Relaxed surfaces of HgSnCu2S4 (I-42m)

Miller indices refer to the conventional cell with roughly a = 5.5 Å, c = 10.8 Å. A slab's termination, or an adsorbate's site, needn't be the most stable one. Unless it was free, the lattice is the bulk crystal's, which may come from another functional.

A (001) slab (6 Cu, 3 Hg, 12 S and 3 Sn atoms), relaxed in r2SCAN+rVV10:
24
Lattice="5.5615 0 0 0 5.5615 0 0 0 30.5963" pbc="T T F"
Cu 0 2.781 8.218
S 3.987 1.36 8.29
S 1.574 4.201 8.29
Hg 0 0 9.831
Sn 2.781 2.781 9.861
S 1.444 1.44 11.401
S 4.118 4.121 11.401
Cu 2.781 0 12.586
Cu 0 2.781 12.572
S 4.226 1.338 13.76
S 1.335 4.224 13.76
Sn 0 0 15.298
Hg 2.781 2.781 15.298
S 1.335 1.338 16.836
S 4.226 4.224 16.836
Cu 2.781 0 18.01
Cu 0 2.781 18.024
S 4.118 1.44 19.195
S 1.444 4.121 19.195
Sn 2.781 2.781 20.735
Hg 0 0 20.765
S 1.574 1.36 22.306
S 3.987 4.201 22.306
Cu 0 2.781 22.378

A (001) slab (6 Cu, 3 Hg, 12 S and 3 Sn atoms), relaxed in r2SCAN+rVV10 with the first 8 atoms held:
24
Lattice="5.5615 0 0 0 5.5615 0 0 0 29.0568" pbc="T T F"
S 1.336 1.336 12.579
S 4.225 4.225 12.579
Cu 2.781 0 13.759
Cu 0 2.781 13.759
S 4.117 1.444 14.939
S 1.444 4.117 14.939
Hg 0 0 16.478
Sn 2.781 2.781 16.478
S 2.034 2.034 7.298
S 3.527 3.527 7.298
Cu 2.781 0 8.199
Cu 0 2.781 8.199
S 4.287 1.274 9.488
S 1.274 4.287 9.488
Hg 2.781 2.781 10.962
Sn 0 0 11.073
S 1.443 1.443 18.015
S 4.118 4.118 18.015
Cu 2.781 0 19.223
Cu 0 2.781 19.223
S 4.295 1.266 20.33
S 1.266 4.295 20.33
Hg 2.781 2.781 21.961
Sn 0 0 22.052

A (112) slab (8 Cu, 4 Hg, 16 S and 4 Sn atoms), relaxed in r2SCAN+rVV10 with the first 16 atoms held:
32
Lattice="6.7116 0 0 0 7.8652 0 0 0 24.7424" pbc="T T F"
S 0.856 2.043 10.327
S 0.856 5.823 10.327
S 4.547 0 10.476
S 4.458 3.933 10.599
Hg 2.103 0 11.229
Cu 5.459 1.966 11.229
Sn 2.103 3.933 11.229
Cu 5.459 5.899 11.229
S 5.263 1.89 13.514
S 5.263 5.975 13.514
S 2.243 3.933 13.662
S 2.154 0 13.786
Sn 6.51 0 14.416
Cu 3.155 1.966 14.416
Hg 6.51 3.933 14.416
Cu 3.155 5.899 14.416
S 3.217 1.903 7.239
S 3.217 5.962 7.239
S 0.307 3.933 7.271
S 0.095 0 7.352
Hg 4.636 3.933 7.78
Sn 4.475 0 8.003
Cu 1.043 1.968 8.002
Cu 1.043 5.897 8.002
S 2.986 2.196 16.707
S 2.986 5.669 16.707
S 6.568 0 16.891
Hg 3.943 0 17.024
Cu 0.791 2.026 16.983
S 6.397 3.933 17.028
Cu 0.791 5.839 16.983
Sn 4.135 3.933 18.221
